Computed properties of Ag2Pt5Cu (I4/mmm)

Ag2Pt5Cu was built from Mg2Pt5Cu (I4/mmm; itself a constructed crystal) by replacing Mg by Ag.

How was it computed?
Structure relaxed by r2SCAN in our DFT code. Relaxed separately: PBEsol (our DFT code).

Computing times, on virtual CPUs of a shared AMD EPYC server
Method | k-points | One run
r2SCAN (our DFT code) | 9×9×9 | 97 s on 1 CPU
PBEsol (our DFT code) | 9×9×9 | 51 s on 1 CPU
rMS-RPBEl (VASP) | 9×9×9 | not given
r2SCAN+SOC (our DFT code) | 9×9×9 | 1.8 min on 2 CPUs
HSE06 (our DFT code) | 7×7×7 | 53 s on 8 CPUs
One run is the wall time to compute the 8-atom cell from scratch, at fixed geometry with those k-points, plus any analysis of its bands, orbitals and charges, which differs between methods.

The resistivity is only the part that phonons cause in a perfect, ordered crystal, by the Boltzmann equation with harmonic phonons and no thermal expansion. In tests, half of 74 compounds measured 1.1 to 2 times r2SCAN's value, or 1.2 to 2.1 times PBEsol's, in part from their defects. A quarter measured more, carbides often several times as much, and a few about a third less than was computed. Spin-orbit coupling is left out, and can matter with Pt: in tests with Ta, W, Re, Ir and Pt, leaving it out put the resistivity 4 to 36% low. The mean over directions is the inverse of the mean conductivity, and is near a polycrystal's value.

What does the calculation predict?
Method | Formation energy (eV/atom) | Volume per atom (Å³) | Resistivity from phonons at 300 K (mean over directions), in μΩ cm | Bulk modulus (GPa)
r2SCAN | −0.020 | 15.28 | 7.9 | n/a
PBEsol | 0.010 | 14.95 | 7.5 | 225

It has no band gap in r2SCAN, and the states at the Fermi level are mainly Pt d. It has none in HSE06 either.

What is known of its stability?
At 0 K, r2SCAN finds no imaginary vibration in a supercell of 64 atoms.

Where are the atoms?
The crystal is tetragonal (I4/mmm). Its primitive cell in extended XYZ format, in Å:
8
Lattice="-2.7658 2.7658 3.9945 2.7658 -2.7658 3.9945 2.7658 2.7658 -3.9945" pbc="T T T"
Ag 0 2.766 0
Ag 2.766 0 0
Cu 0 0 3.994
Pt 0 0 0
Pt 1.383 1.383 1.997
Pt -1.383 1.383 1.997
Pt 1.383 1.383 -1.997
Pt 1.383 -1.383 1.997